Relaxed structures from a DFT study of Mg at the Σ5 (001) twist grain boundary in fcc Cu

They can include metastable forms and reference structures, such as a clean host or a free molecule. Learned potentials proposed many of the starting structures, and made any amorphous part.

A bicrystal and its third vector (Cu74Mg), relaxed in r2SCAN:
75
Lattice="5.6536 0 0.003 0 5.6536 -0.0007 -2.8074 -0.5297 27.5666" pbc="T T T"
Cu 1.969 0.358 0.186
Cu 4.274 1.351 0.195
Cu 0.787 2.523 0.195
Cu 5.448 4.826 0.187
Cu 2.562 2.006 1.928
Cu 4.789 3.122 1.927
Cu 1.447 4.234 1.925
Cu 3.675 5.349 1.924
Cu 0.294 0.848 1.989
Cu 1.996 0.284 3.729
Cu 4.242 1.416 3.729
Cu 0.857 2.555 3.728
Cu 3.118 3.679 3.739
Cu -0.274 4.8 3.729
Cu 0.29 0.85 5.513
Cu 2.552 1.982 5.52
Cu 4.815 3.112 5.524
Cu 1.422 4.245 5.524
Cu 3.686 5.372 5.525
Cu 1.986 0.287 7.311
Cu 4.249 1.414 7.312
Cu 0.856 2.547 7.312
Cu 3.119 3.677 7.314
Cu -0.273 4.809 7.321
Cu 0.289 0.856 9.108
Cu 2.552 1.981 9.095
Cu -0.837 3.107 9.107
Cu 1.427 4.246 9.107
Cu 3.678 5.372 9.107
Cu 1.989 0.308 10.902
Cu 4.225 1.418 10.902
Cu 0.88 2.544 10.9
Cu 3.116 3.654 10.899
Cu -0.275 4.809 10.876
Cu 0.257 0.857 12.65
Cu -0.805 3.11 12.647
Cu 1.425 4.274 12.645
Cu 3.679 5.337 12.651
Cu 2.557 1.981 12.87
Mg -0.262 4.814 14.663
Cu 2.931 0.313 14.848
Cu 0.891 1.626 14.842
Cu -1.411 2.349 14.844
Cu 2.208 3.667 14.837
Cu 1.427 -0.272 16.682
Cu -0.827 0.851 16.683
Cu 2.565 1.99 16.706
Cu 0.308 3.127 16.681
Cu 3.705 4.247 16.683
Cu 3.136 0.291 18.481
Cu 0.866 1.42 18.484
Cu -1.388 2.561 18.483
Cu 1.995 3.687 18.484
Cu -0.26 4.815 18.476
Cu 1.435 -0.274 20.271
Cu -0.825 0.86 20.272
Cu 2.565 1.99 20.265
Cu 0.302 3.121 20.282
Cu -1.956 4.254 20.272
Cu 3.129 0.297 22.055
Cu 0.872 1.419 22.064
Cu -1.402 2.555 22.065
Cu 2.009 3.686 22.065
Cu -0.261 4.825 22.066
Cu 0.305 3.121 23.804
Cu 1.459 -0.26 23.868
Cu -0.851 0.853 23.865
Cu 2.573 1.967 23.872
Cu -1.968 4.279 23.865
Cu 0.796 1.445 25.607
Cu -1.37 2.628 25.6
Cu 1.979 3.622 25.605
Cu -0.197 4.796 25.597
Cu -2.517 0.303 25.824
Cu 0.319 3.141 27.537
